Relaxed point defects in LaVO4 (I41/amd)

Each is one defect in a periodic cell, named by the atoms that it adds and removes. Nearby atoms may have rearranged, and its site needn't be the most stable one. Unless it was free, the lattice is the bulk crystal's, which may come from another functional.

Mn in place of one V atom (La16MnO64V15, charge -1, atomic moments summing to 2.8 μB), relaxed in r2SCAN:
96
Lattice="7.467 -7.467 6.5432 7.467 7.467 6.5432 -7.467 -7.467 6.5432" pbc="T T T"
O -1.33 -1.855 3
O 1.33 -1.854 3
V 0 -1.871 4.093
La 3.656 1.867 4.088
O 3.731 -3.193 4.629
O 3.732 -0.541 4.633
O 0 -3.206 5.178
O 0 -0.569 5.207
La 0 -5.601 5.724
V 3.733 -1.868 5.724
O -5.032 -5.601 6.244
O 5.031 -5.6 6.245
O -2.394 -5.601 6.273
O 2.393 -5.601 6.273
O 2.416 1.866 6.305
O 5.064 1.867 6.26
O 2.407 -1.87 6.82
O 5.059 -1.869 6.817
V -3.729 -5.6 7.358
V 3.728 -5.601 7.358
La 0 -1.867 7.364
La 7.467 -1.945 7.363
V 3.754 1.867 7.37
La 7.467 5.679 7.364
O 7.468 -6.902 7.79
O 7.468 -4.297 7.79
O 0 -6.928 7.902
O 0 -4.273 7.902
O 7.466 0.533 7.909
O 7.467 3.201 7.909
O -3.746 -6.93 8.45
O 3.745 -6.931 8.451
O -3.745 -4.27 8.45
O 3.745 -4.271 8.45
O 3.756 0.534 8.463
O 3.756 3.198 8.464
La -3.735 -9.332 8.996
La 3.736 -9.333 8.998
V 0 -5.6 9.002
Mn 7.467 -5.6 8.997
La 3.735 -1.87 8.995
V 7.467 1.867 8.991
O -1.332 -9.311 9.529
O 1.332 -9.31 9.53
O -1.332 -1.89 9.53
O 1.332 -1.889 9.53
O 6.137 -1.879 9.542
O 8.797 -1.879 9.543
O -1.334 -5.601 10.085
O 1.334 -5.6 10.085
O 6.139 1.867 10.091
O 8.794 1.867 10.092
O 6.164 -5.602 10.204
O 8.769 -5.601 10.205
V -0.001 -9.313 10.624
La 3.811 -5.6 10.631
V 0 -1.887 10.624
V 7.467 -1.862 10.635
La 3.733 1.866 10.631
La 11.2 1.867 10.631
O 3.736 -10.661 11.174
O 3.736 -8.008 11.177
O 3.736 -3.193 11.176
O 11.198 -3.192 11.177
O 3.736 -0.541 11.173
O 11.198 -0.541 11.173
O -0.001 -10.651 11.688
O -0.001 -8.002 11.734
O -0.001 -3.198 11.734
O 7.466 -3.165 11.748
O 0 -0.549 11.689
O 7.467 -0.527 11.72
La 7.467 -5.6 12.233
La 0 -13.067 12.304
V 3.735 -9.335 12.269
La 0 -5.6 12.268
V 3.734 -1.866 12.267
V 11.2 -1.866 12.269
O 2.402 -5.6 12.803
O 5.05 -5.6 12.848
O 2.408 -9.336 13.361
O 5.06 -9.336 13.365
O 2.408 -1.865 13.36
O 5.06 -1.864 13.363
O 9.875 -1.864 13.365
O 12.526 -1.864 13.362
V 3.712 -5.6 13.913
La 7.467 -1.867 13.906
O 7.467 -6.937 14.457
O 7.467 -4.264 14.457
O 3.709 -6.932 15.007
O 3.71 -4.268 15.007
La 3.733 -9.336 15.54
V 7.467 -5.6 15.54
O 6.13 -5.6 16.624
O 8.803 -5.6 16.624

Ti in place of one V atom (La8O32TiV7, charge +1), loosely relaxed in r2SCAN:
48
Lattice="0 7.467 -6.5432 7.467 0 -6.5432 -7.467 0 -6.5432" pbc="T T T"
O -1.401 5.634 -16.669
O 1.247 5.779 -16.665
V -0.083 5.736 -15.575
O -3.829 6.94 -14.955
O 3.687 6.876 -14.954
O -0.039 4.386 -14.516
O -0.13 7.051 -14.452
La -0.086 2.007 -13.991
V 3.649 5.543 -13.872
V -3.802 5.595 -13.868
O 4.977 5.513 -12.784
O -5.123 5.563 -12.767
O -2.483 5.601 -12.775
O 2.34 5.616 -12.769
La -0.075 5.683 -12.285
O 0.215 3.371 -11.862
O -0.165 0.559 -11.831
O -3.618 3.139 -11.067
O 3.745 3.134 -11.109
Ti 0.894 1.976 -11.043
O -0.749 1.108 -10.596
La -3.797 5.555 -10.582
La 3.66 5.575 -10.597
O -1.394 5.662 -10.1
O 1.262 5.659 -10.073
O 1.508 2.08 -9.346
La -3.817 1.812 -8.991
V -0.075 5.654 -9
La 3.813 1.84 -8.879
O -3.878 4.193 -8.414
O 3.715 4.272 -8.418
O -0.12 4.293 -7.931
O -0.059 6.98 -7.9
La 0.136 1.925 -7.381
O -2.513 1.855 -6.899
O 5.102 1.84 -6.785
O 2.455 1.874 -6.683
O -5.298 1.672 -6.247
La -0.093 5.594 -5.76
V -3.67 1.792 -5.617
V 3.812 1.834 -5.642
O 0.044 0.615 -5.195
O 0.078 3.231 -5.222
O 3.744 0.511 -4.553
O -3.539 0.507 -4.503
V 0.054 1.927 -4.112
O -1.292 1.966 -3.058
O 1.347 1.921 -2.94

Ti in place of one V atom (La8O32TiV7, charge +3), loosely relaxed in r2SCAN:
48
Lattice="0 7.467 -6.5432 7.467 0 -6.5432 -7.467 0 -6.5432" pbc="T T T"
O -1.405 5.821 -16.704
O 1.234 5.708 -16.629
V -0.11 5.768 -15.566
O 3.677 6.827 -14.963
O -3.832 6.884 -14.924
O -0.181 4.401 -14.54
O -0.108 7.095 -14.436
La -0.191 2.012 -14.028
V -3.833 5.506 -13.871
V 3.63 5.494 -13.856
O 4.954 5.441 -12.759
O -5.146 5.512 -12.759
O -2.516 5.494 -12.776
O 2.32 5.56 -12.757
La -0.135 5.793 -12.307
O 0.252 3.437 -12.043
O 0.514 0.709 -11.491
Ti 1.431 2.436 -11.345
O 3.322 3.018 -11.069
O -3.685 3.086 -11.064
La -3.826 5.478 -10.577
La 3.666 5.578 -10.57
O 0.029 1.333 -10.28
O 1.237 5.602 -10.095
O -1.41 5.675 -10.091
O 1.26 1.72 -9.503
La -3.94 1.778 -8.973
V -0.09 5.667 -9
La 3.788 1.705 -8.826
O -3.894 4.136 -8.387
O 3.646 4.177 -8.438
O -0.108 4.305 -7.933
O -0.077 7.003 -7.876
La 0.045 1.975 -7.276
O -2.42 1.897 -6.907
O 2.408 1.843 -6.751
O 5.054 1.726 -6.738
O -5.148 1.709 -6.477
V -3.58 1.75 -5.681
La -0.088 5.663 -5.741
V 3.719 1.794 -5.638
O -0.048 0.693 -5.168
O -0.022 3.302 -5.193
O -3.448 0.459 -4.631
O 3.666 0.491 -4.531
V -0.054 2.001 -4.089
O -1.43 2.025 -3.051
O 1.227 1.965 -2.925

Ti in place of one V atom (La8O32TiV7, atomic moments summing to 0.8 μB), loosely relaxed in r2SCAN:
48
Lattice="0 7.467 -6.5432 7.467 0 -6.5432 -7.467 0 -6.5432" pbc="T T T"
O -1.332 5.617 -16.661
O 1.328 5.616 -16.661
V -0.001 5.612 -15.572
O -3.744 6.926 -14.997
O 3.741 6.926 -14.994
O -0.001 4.283 -14.493
O -0.003 6.943 -14.479
La -0.001 1.867 -13.943
V -3.735 5.6 -13.904
V 3.733 5.6 -13.903
O -5.061 5.592 -12.813
O -2.409 5.609 -12.812
O 2.406 5.61 -12.812
O 5.06 5.591 -12.811
La -0.002 5.616 -12.301
O -0.001 0.495 -11.82
O 0.004 3.242 -11.824
O -3.714 3.195 -11.153
O 3.71 3.194 -11.154
Ti 0.001 1.87 -10.633
La -3.735 5.598 -10.627
La 3.732 5.598 -10.632
O -1.33 5.581 -10.119
O 1.328 5.58 -10.118
O -1.372 1.867 -9.444
O 1.372 1.871 -9.442
La -3.746 1.866 -8.973
La 3.745 1.864 -8.971
V -0.002 5.588 -9.028
O 3.742 4.273 -8.453
O -3.741 4.271 -8.449
O -0.002 4.258 -7.933
O -0.003 6.917 -7.95
La 0.001 1.865 -7.322
O -5.079 1.862 -6.797
O -2.423 1.861 -6.776
O 2.421 1.866 -6.775
O 5.078 1.863 -6.795
La -0.002 5.588 -5.755
V -3.753 1.862 -5.697
V 3.751 1.864 -5.697
O 0.001 0.536 -5.176
O -0.001 3.197 -5.178
O -3.756 0.533 -4.608
O 3.754 0.533 -4.608
V 0 1.867 -4.089
O -1.331 1.869 -3.003
O 1.331 1.867 -3.003

Ti in place of one V atom (La8O32TiV7, charge +2, atomic moments summing to 0.8 μB), loosely relaxed in r2SCAN:
48
Lattice="0 7.467 -6.5432 7.467 0 -6.5432 -7.467 0 -6.5432" pbc="T T T"
O -1.437 5.663 -16.692
O 1.204 5.771 -16.664
V -0.127 5.738 -15.582
O 3.681 6.842 -14.957
O -3.84 6.899 -14.937
O -0.093 4.404 -14.496
O -0.19 7.091 -14.505
La -0.069 2.044 -14.036
V -3.836 5.542 -13.863
V 3.61 5.519 -13.857
O 4.928 5.444 -12.755
O -5.168 5.52 -12.773
O -2.52 5.546 -12.767
O 2.295 5.634 -12.766
La -0.134 5.74 -12.289
O 0.292 3.389 -11.877
O 0.214 0.625 -11.66
Ti 1.311 2.231 -11.097
O 3.31 3.032 -11.11
O -3.582 3.103 -11.024
O -0.523 1.147 -10.658
La -3.845 5.504 -10.588
La 3.614 5.558 -10.585
O -1.434 5.694 -10.101
O 1.215 5.693 -10.065
O 1.507 2.096 -9.316
V -0.124 5.698 -8.995
La -3.864 1.783 -8.941
La 3.824 1.78 -8.827
O -3.943 4.167 -8.391
O 3.695 4.225 -8.428
O -0.166 4.325 -7.942
O -0.126 7.015 -7.863
La 0.161 1.962 -7.375
O -2.423 1.918 -6.858
O 2.494 1.818 -6.653
O 5.157 1.79 -6.722
O -5.162 1.606 -6.484
La -0.137 5.577 -5.768
V -3.638 1.748 -5.666
V 3.839 1.802 -5.601
O 0 0.641 -5.208
O 0.091 3.257 -5.24
O -3.533 0.474 -4.56
O 3.824 0.487 -4.5
V 0.026 1.955 -4.135
O -1.336 2.032 -3.091
O 1.314 1.92 -2.963

Ti in place of one V atom (La16O64TiV15, charge -1), relaxed in r2SCAN:
96
Lattice="7.467 -7.467 6.5432 7.467 7.467 6.5432 -7.467 -7.467 6.5432" pbc="T T T"
O -1.331 -1.869 3.002
O 1.331 -1.869 3.002
V 0 -1.877 4.09
La 3.68 1.867 4.097
O 3.733 -3.196 4.631
O 3.734 -0.545 4.632
O 0 -3.205 5.183
O 0 -0.562 5.194
La 0 -5.6 5.725
V 3.731 -1.87 5.725
O -5.036 -5.601 6.256
O -2.394 -5.6 6.267
O 2.395 -5.6 6.267
O 5.038 -5.6 6.257
O 2.414 1.866 6.316
O 5.068 1.867 6.269
O 2.404 -1.868 6.819
O 5.055 -1.867 6.819
V -3.722 -5.601 7.36
V 3.723 -5.6 7.361
La 0 -1.867 7.359
La 7.466 -1.92 7.353
V 3.754 1.866 7.376
La 7.468 5.656 7.354
O 7.469 -6.967 7.795
O 7.469 -4.231 7.794
O 0.001 -6.927 7.901
O 0.001 -4.271 7.901
O 7.467 0.539 7.908
O 7.468 3.197 7.908
O -3.73 -6.932 8.448
O 3.73 -6.931 8.449
O -3.731 -4.269 8.448
O 3.731 -4.269 8.448
O 3.755 0.535 8.469
O 3.755 3.198 8.469
La -3.734 -9.333 8.997
La 3.735 -9.333 8.997
V 0.001 -5.599 9
Ti 7.468 -5.599 8.997
La 3.734 -1.868 8.997
V 7.468 1.868 8.994
O -1.331 -9.311 9.523
O 1.332 -9.311 9.524
O -1.332 -1.888 9.524
O 1.332 -1.887 9.524
O 6.135 -1.863 9.544
O 8.797 -1.863 9.544
O -1.329 -5.6 10.086
O 1.33 -5.599 10.086
O 6.139 1.867 10.093
O 8.795 1.868 10.094
O 6.1 -5.6 10.199
O 8.835 -5.6 10.2
V 0 -9.312 10.616
La 3.788 -5.601 10.64
V 0 -1.887 10.617
V 7.466 -1.855 10.633
La 3.735 1.867 10.634
La 11.2 1.867 10.634
O 3.735 -10.663 11.174
O 3.734 -8.012 11.176
O 3.734 -3.189 11.175
O 11.2 -3.189 11.175
O 3.736 -0.538 11.175
O 11.2 -0.538 11.174
O 0 -10.652 11.677
O 0 -7.998 11.724
O 0 -3.2 11.724
O 7.466 -3.17 11.736
O 0 -0.546 11.677
O 7.467 -0.526 11.726
La 7.467 -5.599 12.242
La 0.001 -13.067 12.295
V 3.737 -9.337 12.269
La 0 -5.599 12.269
V 3.737 -1.864 12.269
V 11.198 -1.864 12.268
O 2.399 -5.6 12.812
O 5.053 -5.6 12.859
O 2.412 -9.334 13.362
O 5.063 -9.335 13.363
O 2.412 -1.867 13.362
O 5.063 -1.865 13.363
O 9.872 -1.866 13.363
O 12.523 -1.866 13.362
V 3.712 -5.6 13.92
La 7.467 -1.865 13.902
O 7.467 -6.933 14.454
O 7.468 -4.265 14.454
O 3.711 -6.932 15.012
O 3.712 -4.269 15.013
La 3.732 -9.335 15.54
V 7.468 -5.599 15.54
O 6.134 -5.599 16.627
O 8.802 -5.599 16.627

K in place of one La atom (KLa7O32V8, charge -2), loosely relaxed in r2SCAN:
48
Lattice="0 7.467 -6.5432 7.467 0 -6.5432 -7.467 0 -6.5432" pbc="T T T"
O -1.346 5.595 -16.675
O 1.339 5.6 -16.672
V -0.003 5.6 -15.568
O -3.735 6.945 -15.028
O 3.735 6.946 -15.029
O -0.002 4.201 -14.6
O -0.007 7 -14.603
La 0 1.888 -13.877
V -3.787 5.598 -13.939
V 3.783 5.599 -13.94
O -5.105 5.603 -12.83
O -2.516 5.593 -12.844
O 2.513 5.601 -12.842
O 5.104 5.596 -12.836
K -0.001 5.602 -12.272
O 0 0.491 -11.703
O 0 3.089 -11.704
O -3.742 3.188 -11.188
O 3.736 3.187 -11.188
La -3.713 5.597 -10.66
La 3.704 5.599 -10.664
V -0.001 1.818 -10.607
O -1.399 5.598 -9.938
O 1.393 5.601 -9.936
O -1.346 1.869 -9.515
O 1.343 1.867 -9.514
La -3.736 1.866 -9.006
La 3.73 1.863 -9.003
V -0.003 5.6 -8.965
O -3.734 4.25 -8.484
O 3.724 4.251 -8.485
O -0.002 4.255 -7.864
O -0.006 6.944 -7.863
La 0.002 1.843 -7.331
O -5.059 1.854 -6.822
O -2.41 1.871 -6.823
O 2.408 1.868 -6.821
O 5.057 1.856 -6.822
V -3.735 1.862 -5.734
V 3.732 1.862 -5.733
La -0.001 5.601 -5.727
O -0.004 0.644 -5.155
O 0.001 3.242 -5.165
O -3.738 0.539 -4.643
O 3.74 0.539 -4.641
V 0 1.918 -4.063
O -1.347 1.873 -2.973
O 1.344 1.867 -2.971

K in place of one La atom (KLa7O32V8), loosely relaxed in r2SCAN:
48
Lattice="0 7.467 -6.5432 7.467 0 -6.5432 -7.467 0 -6.5432" pbc="T T T"
O -1.224 5.737 -16.441
V 0.195 5.434 -15.542
O 3.937 7.035 -15.182
O -3.825 7.036 -15.031
O 0.054 4.059 -14.628
O 0.884 6.744 -14.348
V 3.629 5.795 -14.095
V -3.844 5.702 -13.932
La 0.014 1.712 -13.844
O 1.929 6.157 -13.507
O -2.529 5.754 -12.889
O -5.157 5.651 -12.827
O 4.711 5.691 -12.782
K -0.12 5.42 -12.171
O 0.084 0.338 -11.662
O -0.041 2.935 -11.661
O -3.652 3.246 -11.182
O 3.712 3.328 -11.18
La -3.66 5.675 -10.769
V 0.02 1.671 -10.562
La 3.659 5.7 -10.544
O -6.085 5.301 -10.2
O -1.412 5.455 -9.911
O 1.372 5.539 -9.949
O 1.357 1.767 -9.468
O -1.298 1.624 -9.429
La -3.722 1.948 -9.016
La 3.752 2.003 -9.018
V -0.021 5.5 -8.957
O -3.842 4.411 -8.514
O 3.736 4.366 -8.482
O -0.02 4.177 -7.822
O -0.087 6.822 -7.837
La 0.027 1.836 -7.268
O 5.075 1.857 -6.822
O -5.049 1.984 -6.842
O -2.408 1.992 -6.828
O 2.437 1.953 -6.819
V 3.761 1.913 -5.726
V -3.735 1.993 -5.739
La -0.085 5.512 -5.732
O -0.018 0.575 -5.172
O -0.034 3.186 -5.134
O -3.747 0.656 -4.671
O 3.713 0.582 -4.637
V -0.003 1.832 -4.047
O 1.346 1.775 -2.967
O -1.334 1.799 -2.949

Co in place of one V atom (CoLa8O32V7, charge -4, atomic moments summing to 3.8 μB), loosely relaxed in r2SCAN:
48
Lattice="0 7.467 -6.5432 7.467 0 -6.5432 -7.467 0 -6.5432" pbc="T T T"
O -1.348 5.63 -16.65
O 1.348 5.633 -16.648
V 0 5.619 -15.571
O -3.75 6.925 -15.023
O 3.747 6.925 -15.022
O 0.005 4.255 -14.549
O -0.008 6.891 -14.423
V -3.734 5.601 -13.907
V 3.733 5.601 -13.906
La -0.002 1.864 -13.793
O -5.055 5.587 -12.788
O -2.411 5.616 -12.788
O 2.411 5.617 -12.787
O 5.055 5.583 -12.786
La 0 5.478 -12.285
O 0.009 0.439 -11.935
O -0.007 3.291 -11.937
O -3.701 3.216 -11.163
O 3.7 3.215 -11.161
Co -0.001 1.865 -10.637
La -3.733 5.601 -10.631
La 3.731 5.599 -10.629
O -1.348 5.561 -10.105
O 1.346 5.564 -10.106
O -1.425 1.873 -9.336
O 1.423 1.861 -9.335
La -3.612 1.868 -8.984
La 3.609 1.865 -8.983
V -0.001 5.578 -9.027
O -3.747 4.276 -8.477
O 3.752 4.275 -8.477
O -0.008 6.942 -8.007
O 0.006 4.307 -7.877
La -0.001 1.866 -7.476
O -5.026 1.873 -6.846
O 5.023 1.858 -6.845
O -2.393 1.859 -6.719
O 2.389 1.872 -6.719
V -3.755 1.866 -5.695
V 3.752 1.866 -5.695
La 0.002 5.721 -5.743
O 0.001 0.518 -5.166
O -0.003 3.213 -5.167
O -3.77 0.517 -4.618
O 3.762 0.518 -4.617
V -0.001 1.865 -4.092
O -1.347 1.868 -3.016
O 1.345 1.866 -3.015

Co in place of one V atom (CoLa8O32V7, charge -3, atomic moments summing to 2.9 μB), loosely relaxed in r2SCAN:
48
Lattice="0 7.467 -6.5432 7.467 0 -6.5432 -7.467 0 -6.5432" pbc="T T T"
O -1.353 5.63 -16.647
O 1.352 5.634 -16.645
V -0.001 5.616 -15.574
O -3.749 6.918 -14.998
O 3.751 6.917 -15.003
O 0.004 4.26 -14.556
O -0.012 6.889 -14.438
V -3.734 5.601 -13.901
V 3.734 5.602 -13.903
La -0.001 1.867 -13.808
O -5.054 5.586 -12.81
O -2.415 5.617 -12.809
O 2.414 5.618 -12.811
O 5.053 5.587 -12.811
La -0.001 5.48 -12.287
O 0.014 0.432 -11.939
O -0.014 3.299 -11.94
O -3.702 3.217 -11.165
O 3.697 3.221 -11.162
Co -0.001 1.866 -10.636
La -3.733 5.6 -10.64
La 3.737 5.602 -10.635
O -1.351 5.558 -10.102
O 1.353 5.563 -10.105
O -1.434 1.884 -9.331
O 1.431 1.852 -9.329
La -3.616 1.867 -8.98
La 3.614 1.868 -8.984
V 0.002 5.579 -9.031
O -3.749 4.285 -8.457
O 3.747 4.284 -8.453
O -0.003 6.936 -8.013
O 0.012 4.309 -7.891
La -0.003 1.865 -7.462
O -5.025 1.877 -6.83
O 5.021 1.853 -6.83
O -2.397 1.866 -6.711
O 2.392 1.866 -6.712
V -3.753 1.869 -5.693
V 3.748 1.864 -5.693
La -0.002 5.716 -5.738
O -0.001 0.514 -5.163
O -0.001 3.213 -5.164
O -3.77 0.516 -4.621
O 3.764 0.514 -4.617
V -0.001 1.864 -4.092
O -1.35 1.865 -3.019
O 1.348 1.863 -3.019

Co in place of one V atom (CoLa16O64V15, charge -2, atomic moments summing to 3.8 μB), relaxed in r2SCAN:
96
Lattice="7.467 -7.467 6.5432 7.467 7.467 6.5432 -7.467 -7.467 6.5432" pbc="T T T"
O -1.335 -1.87 3.009
O 1.336 -1.868 3.009
V 0 -1.881 4.093
La 3.616 1.866 4.09
O 3.734 -3.198 4.631
O 3.735 -0.549 4.632
O 0.001 -3.214 5.182
O -0.001 -0.581 5.207
La -0.002 -5.603 5.725
V 3.73 -1.871 5.725
O -5.02 -5.6 6.243
O 5.02 -5.6 6.245
O -2.388 -5.602 6.267
O 2.387 -5.6 6.268
O 2.413 1.867 6.34
O 5.068 1.868 6.266
O 2.403 -1.868 6.82
O 5.052 -1.865 6.818
V -3.721 -5.601 7.358
V 3.72 -5.6 7.358
La 7.467 -1.983 7.361
La 0.001 -1.862 7.36
V 3.762 1.867 7.379
La 7.467 5.718 7.361
O 7.468 -6.972 7.749
O 7.469 -4.227 7.749
O 0 -6.931 7.898
O 0 -4.269 7.898
O 7.467 0.538 7.911
O 7.468 3.197 7.911
O -3.733 -6.937 8.441
O 3.73 -6.934 8.442
O -3.73 -4.266 8.441
O 3.732 -4.264 8.441
O 3.765 0.532 8.473
O 3.766 3.202 8.474
La -3.734 -9.334 8.997
La 3.735 -9.331 8.997
V 0 -5.6 8.999
Co 7.467 -5.6 8.996
La 3.735 -1.868 8.996
V 7.468 1.867 8.993
O -1.334 -9.301 9.519
O 1.335 -9.299 9.519
O -1.335 -1.899 9.519
O 1.335 -1.898 9.52
O 6.131 -1.866 9.551
O 8.802 -1.864 9.551
O -1.33 -5.6 10.081
O 1.33 -5.599 10.082
O 6.136 1.867 10.095
O 8.798 1.867 10.096
O 6.095 -5.601 10.243
O 8.839 -5.601 10.244
V 0 -9.304 10.613
La 3.85 -5.6 10.633
V 0 -1.894 10.614
V 7.467 -1.854 10.634
La 3.729 1.866 10.633
La 11.206 1.866 10.634
O 3.735 -10.664 11.173
O 3.734 -8.015 11.176
O 3.733 -3.185 11.175
O 11.201 -3.185 11.176
O 3.734 -0.536 11.174
O 11.2 -0.537 11.173
O 0.001 -10.653 11.652
O 0 -7.999 11.727
O 0 -3.2 11.727
O 7.467 -3.155 11.748
O -0.001 -0.545 11.653
O 7.466 -0.522 11.724
La 7.467 -5.602 12.182
V 3.739 -9.338 12.268
La 0 -5.599 12.268
V 3.737 -1.863 12.269
V 11.196 -1.862 12.268
La 0 -13.067 12.354
O 2.399 -5.6 12.809
O 5.053 -5.601 12.884
O 2.416 -9.334 13.361
O 5.064 -9.335 13.364
O 2.415 -1.868 13.362
O 5.064 -1.866 13.363
O 9.871 -1.865 13.364
O 12.519 -1.866 13.361
V 3.704 -5.601 13.923
La 7.467 -1.871 13.901
O 7.467 -6.941 14.46
O 7.468 -4.26 14.459
O 3.699 -6.936 15.016
O 3.701 -4.266 15.017
La 3.732 -9.337 15.539
V 7.467 -5.6 15.539
O 6.127 -5.6 16.62
O 8.807 -5.599 16.62

Co in place of one V atom (CoLa16O64V15, atomic moments summing to 3.7 μB), loosely relaxed in r2SCAN:
96
Lattice="7.467 -7.467 6.5432 7.467 7.467 6.5432 -7.467 -7.467 6.5432" pbc="T T T"
O 1.327 -1.865 3.001
O -1.325 -1.846 2.983
V -0.005 -1.863 4.09
La 3.727 1.856 4.087
O 3.734 -3.196 4.634
O 3.738 -0.541 4.63
O -0.009 -3.196 5.176
O -0.021 -0.544 5.19
La -0.002 -5.6 5.726
V 3.733 -1.867 5.725
O -5.056 -5.581 6.259
O -2.405 -5.593 6.273
O 2.404 -5.608 6.273
O 5.055 -5.621 6.26
O 2.411 1.869 6.261
O 5.062 1.865 6.26
O 2.405 -1.867 6.818
O 5.059 -1.861 6.821
V -3.738 -5.596 7.361
V 3.737 -5.604 7.361
La -0.004 -1.862 7.357
La 7.458 -1.874 7.362
V 3.737 1.868 7.355
La 7.477 5.607 7.363
O 0.001 -6.928 7.903
O 7.634 -6.895 7.866
O 0 -4.273 7.902
O 7.303 -4.305 7.866
O 7.466 0.536 7.906
O 7.47 3.197 7.905
O -3.736 -6.928 8.449
O 3.735 -4.272 8.449
O 3.754 -6.924 8.467
O -3.755 -4.276 8.466
O 3.737 0.543 8.452
O 3.739 3.194 8.451
La -3.733 -9.335 9
La 3.732 -9.333 8.997
V 0.001 -5.6 8.996
Co 7.468 -5.601 8.996
La 3.73 -1.864 8.998
V 7.468 1.867 8.997
O -1.325 -9.331 9.541
O 1.326 -9.328 9.542
O -1.327 -1.873 9.541
O 1.323 -1.871 9.541
O 6.139 -1.869 9.544
O 8.79 -1.889 9.528
O 8.761 -5.765 10.129
O -1.329 -5.602 10.089
O 1.33 -5.598 10.09
O 6.174 -5.435 10.128
O 6.141 1.867 10.091
O 8.794 1.867 10.092
V 0.001 -9.331 10.639
La 3.742 -5.591 10.63
V -0.002 -1.87 10.638
V 7.47 -1.871 10.634
La 3.73 1.871 10.634
La 11.206 1.862 10.634
O 3.735 -10.656 11.173
O 3.737 -8 11.175
O 3.73 -3.193 11.173
O 11.197 -3.201 11.175
O 3.733 -0.537 11.177
O 11.198 -0.545 11.172
O 0.002 -10.657 11.732
O -0.003 -8.004 11.733
O 0.001 -3.197 11.734
O 7.486 -3.19 11.734
O -0.004 -0.545 11.732
O 7.474 -0.538 11.72
La -0.001 -13.068 12.271
V 3.73 -9.33 12.268
La -0.001 -5.601 12.27
La 7.466 -5.601 12.269
V 3.735 -1.866 12.268
V 11.204 -1.871 12.267
O 2.404 -5.598 12.802
O 5.056 -5.603 12.805
O 2.401 -9.337 13.362
O 5.055 -9.335 13.365
O 2.409 -1.871 13.364
O 5.062 -1.867 13.362
O 9.879 -1.864 13.364
O 12.533 -1.863 13.361
V 3.73 -5.601 13.899
La 7.472 -1.872 13.903
O 7.467 -6.93 14.449
O 7.469 -4.271 14.449
O 3.727 -6.927 14.995
O 3.729 -4.275 14.995
La 3.734 -9.332 15.541
V 7.468 -5.6 15.541
O 6.139 -5.601 16.633
O 8.796 -5.599 16.634

Co in place of one V atom (CoLa16O64V15, charge -1, atomic moments summing to 4.7 μB), relaxed in r2SCAN:
96
Lattice="7.467 -7.467 6.5432 7.467 7.467 6.5432 -7.467 -7.467 6.5432" pbc="T T T"
O -1.332 -1.873 3.005
O 1.331 -1.873 3.004
V 0 -1.877 4.091
La 3.68 1.867 4.087
O 3.731 -3.196 4.631
O 3.733 -0.545 4.632
O -0.001 -3.205 5.185
O 0.001 -0.565 5.198
La 0 -5.601 5.725
V 3.731 -1.869 5.726
O -5.035 -5.602 6.253
O -2.396 -5.599 6.265
O 2.395 -5.602 6.265
O 5.035 -5.599 6.254
O 2.409 1.865 6.299
O 5.064 1.867 6.266
O 2.404 -1.869 6.82
O 5.055 -1.867 6.819
V -3.723 -5.6 7.359
V 3.723 -5.6 7.36
La 0 -1.863 7.367
La 7.467 -1.921 7.364
V 3.746 1.866 7.368
La 7.466 5.655 7.363
O 7.468 -6.958 7.829
O 7.468 -4.241 7.829
O 0 -6.929 7.9
O 0.001 -4.272 7.9
O 7.467 0.539 7.907
O 7.467 3.194 7.906
O -3.727 -6.932 8.447
O 3.728 -6.932 8.446
O -3.728 -4.268 8.445
O 3.726 -4.268 8.446
O 3.748 0.535 8.461
O 3.748 3.198 8.461
La -3.736 -9.331 8.996
La 3.735 -9.332 8.997
V 0.001 -5.6 8.998
Co 7.468 -5.6 8.997
La 3.735 -1.869 8.997
V 7.467 1.867 8.995
O -1.332 -9.32 9.532
O 1.332 -9.319 9.532
O -1.332 -1.882 9.532
O 1.332 -1.881 9.533
O 6.135 -1.861 9.547
O 8.799 -1.861 9.548
O -1.328 -5.6 10.086
O 1.329 -5.6 10.086
O 6.139 1.867 10.093
O 8.795 1.867 10.094
O 6.109 -5.601 10.166
O 8.826 -5.6 10.166
V -0.001 -9.322 10.625
La 3.788 -5.6 10.63
V 0 -1.879 10.625
V 7.467 -1.857 10.634
La 3.73 1.867 10.628
La 11.204 1.866 10.629
O 3.735 -10.663 11.175
O 3.735 -8.012 11.175
O 3.734 -3.188 11.176
O 11.2 -3.189 11.175
O 3.736 -0.537 11.175
O 11.199 -0.538 11.175
O -0.001 -10.659 11.694
O 0 -8.004 11.727
O -0.001 -3.197 11.727
O 7.465 -3.169 11.74
O 0 -0.542 11.694
O 7.467 -0.529 11.728
La 7.468 -5.6 12.211
La 0 -13.067 12.326
V 3.736 -9.336 12.269
La 0.001 -5.602 12.266
V 3.736 -1.864 12.269
V 11.198 -1.864 12.269
O 2.404 -5.601 12.809
O 5.058 -5.6 12.844
O 2.412 -9.334 13.362
O 5.063 -9.335 13.363
O 2.411 -1.866 13.362
O 5.063 -1.864 13.363
O 9.871 -1.865 13.363
O 12.522 -1.866 13.363
V 3.721 -5.6 13.912
La 7.468 -1.871 13.909
O 7.467 -6.935 14.453
O 7.468 -4.266 14.453
O 3.718 -6.932 15.005
O 3.719 -4.269 15.005
La 3.732 -9.336 15.54
V 7.467 -5.6 15.541
O 6.132 -5.601 16.628
O 8.802 -5.6 16.628
